Relaxed structures: Pnma NiSi(001) on P63/mmc MnBi(10-10)

3 cells of NiSi(001) on 2 of MnBi(10-10), with [1-10] along [0001]; the film is strained by +4.7% and −3.9% in the plane and −1.3% along its normal. The learned potential PET-MAD placed the film on the substrate, for up to three pairs of terminations. DFT then relaxed up to 6 Å on each side of the interface, with the rest of the substrate held and the rest of the film rigid, and the same atoms of each slab alone.

The interface (16 Bi, 16 Mn, 30 Ni and 30 Si atoms), relaxed in r2SCAN+rVV10:
92
Lattice="0 5.9977 0 -8.56 0 0 0 0 40.32" pbc="T T F"
Bi -4.28 1.499 6.541
Bi 0 1.499 6.541
Mn -6.42 0 7.777
Mn -2.14 0 7.777
Mn -6.42 2.999 7.777
Mn -2.14 2.999 7.777
Bi -4.28 4.498 9.012
Bi 0 4.498 9.012
Bi -6.42 1.499 10.248
Bi -2.14 1.499 10.248
Mn -4.28 0 11.483
Mn 0 0 11.483
Mn -4.28 2.999 11.483
Mn 0 2.999 11.483
Bi -6.42 4.498 12.719
Bi -2.14 4.498 12.719
Bi -4.28 1.499 13.955
Bi 0 1.499 13.955
Mn -6.424 0.007 15.156
Mn -2.116 0.04 15.225
Mn -6.424 3.02 15.208
Mn -2.133 3.045 15.213
Bi -4.264 4.547 16.411
Bi -8.515 4.576 16.507
Bi -6.457 1.476 17.617
Bi -2.05 1.66 17.757
Mn -4.252 0.221 18.758
Mn -8.436 3.01 19.005
Bi -2.041 4.701 19.509
Mn -8.047 0.113 19.708
Bi -5.861 4.021 19.679
Mn -3.634 2.391 20.465
Si -5.177 0.492 21.07
Si -8.279 2.075 21.369
Ni -0.314 4.302 21.803
Ni -3.022 0.325 21.936
Ni -5.985 2.439 21.9
Si -2.69 4.114 22.127
Ni -7.178 0.271 22.308
Ni -4.869 4.645 22.39
Ni -1.633 2.275 22.642
Si -0.945 0.141 22.962
Si -4.007 2.127 23.029
Si -6.968 4.105 23.072
Si -6.453 1.684 24.013
Si -0.717 3.706 24.097
Si -3.645 5.668 24.07
Ni -0.176 1.448 24.639
Ni -3.015 3.46 24.598
Ni -5.93 5.483 24.616
Ni -4.473 1.479 25.246
Ni -7.312 3.454 25.273
Ni -1.625 5.468 25.262
Si -2.141 1.709 25.804
Si -4.997 3.724 25.786
Si -7.865 5.711 25.815
Si -5.41 0.136 26.822
Si -8.264 2.135 26.822
Si -2.557 4.134 26.822
Ni -3.096 0.375 27.354
Ni -5.95 2.374 27.354
Ni -0.243 4.373 27.354
Ni -7.376 0.375 28.013
Ni -1.669 2.374 28.013
Ni -4.523 4.373 28.013
Si -1.129 0.135 28.545
Si -3.983 2.134 28.545
Si -6.836 4.133 28.545
Si -6.423 1.717 29.556
Si -0.717 3.716 29.556
Si -3.57 5.715 29.556
Ni -0.174 1.479 30.073
Ni -3.027 3.479 30.073
Ni -5.88 5.478 30.073
Ni -4.466 1.461 30.744
Ni -7.32 3.461 30.744
Ni -1.613 5.46 30.744
Si -2.169 1.682 31.183
Si -5.022 3.681 31.183
Si -7.875 5.681 31.183
Si -5.42 0.118 32.34
Si -8.273 2.118 32.34
Si -2.567 4.117 32.34
Ni -3.147 0.301 32.722
Ni -6 2.3 32.722
Ni -0.293 4.3 32.722
Ni -7.446 0.279 33.356
Ni -1.739 2.279 33.356
Ni -4.593 4.278 33.356
Si -1.134 0.122 33.596
Si -3.987 2.122 33.596
Si -6.84 4.121 33.596

The strained slab of Pnma NiSi(001) alone (30 Ni and 30 Si atoms), relaxed in r2SCAN+rVV10:
60
Lattice="0 5.9977 0 -8.56 0 0 0 0 25.6" pbc="T T F"
Si -5.06 0.524 6.589
Si -8.222 1.985 7.077
Ni -6.01 2.445 7.233
Ni -2.951 0.354 7.33
Si -2.534 4.167 7.319
Ni -0.169 4.228 7.325
Ni -7.033 0.215 7.721
Ni -4.689 4.592 7.742
Ni -1.624 2.317 8.005
Si -3.961 2.252 8.214
Si -0.87 0.131 8.282
Si -6.805 4.111 8.464
Si -6.357 1.681 9.368
Si -3.553 5.74 9.414
Si -0.646 3.728 9.513
Ni -0.09 1.495 9.934
Ni -2.966 3.517 9.887
Ni -5.803 5.498 9.966
Ni -4.394 1.525 10.574
Ni -7.199 3.485 10.626
Ni -1.546 5.523 10.585
Si -2.07 1.769 11.109
Si -4.889 3.756 11.132
Si -7.77 5.753 11.129
Si -5.323 0.18 12.144
Si -8.176 2.179 12.144
Si -2.47 4.179 12.144
Ni -3.009 0.419 12.676
Ni -5.862 2.419 12.676
Ni -0.156 4.418 12.676
Ni -7.289 0.42 13.334
Ni -1.582 2.419 13.334
Ni -4.435 4.418 13.334
Si -1.042 0.18 13.866
Si -3.895 2.179 13.866
Si -6.749 4.178 13.866
Si -6.336 1.761 14.878
Si -0.63 3.76 14.878
Si -3.483 5.76 14.878
Ni -0.086 1.524 15.394
Ni -2.94 3.523 15.394
Ni -5.793 5.523 15.394
Ni -4.379 1.506 16.066
Ni -7.232 3.505 16.066
Ni -1.526 5.505 16.066
Si -2.082 1.727 16.505
Si -4.935 3.726 16.505
Si -7.788 5.725 16.505
Si -5.333 0.163 17.661
Si -8.186 2.162 17.661
Si -2.479 4.161 17.661
Ni -3.059 0.346 18.043
Ni -5.913 2.345 18.043
Ni -0.206 4.344 18.043
Ni -7.359 0.324 18.677
Ni -1.652 2.323 18.677
Ni -4.505 4.322 18.677
Si -1.046 0.167 18.917
Si -3.9 2.166 18.917
Si -6.753 4.165 18.917
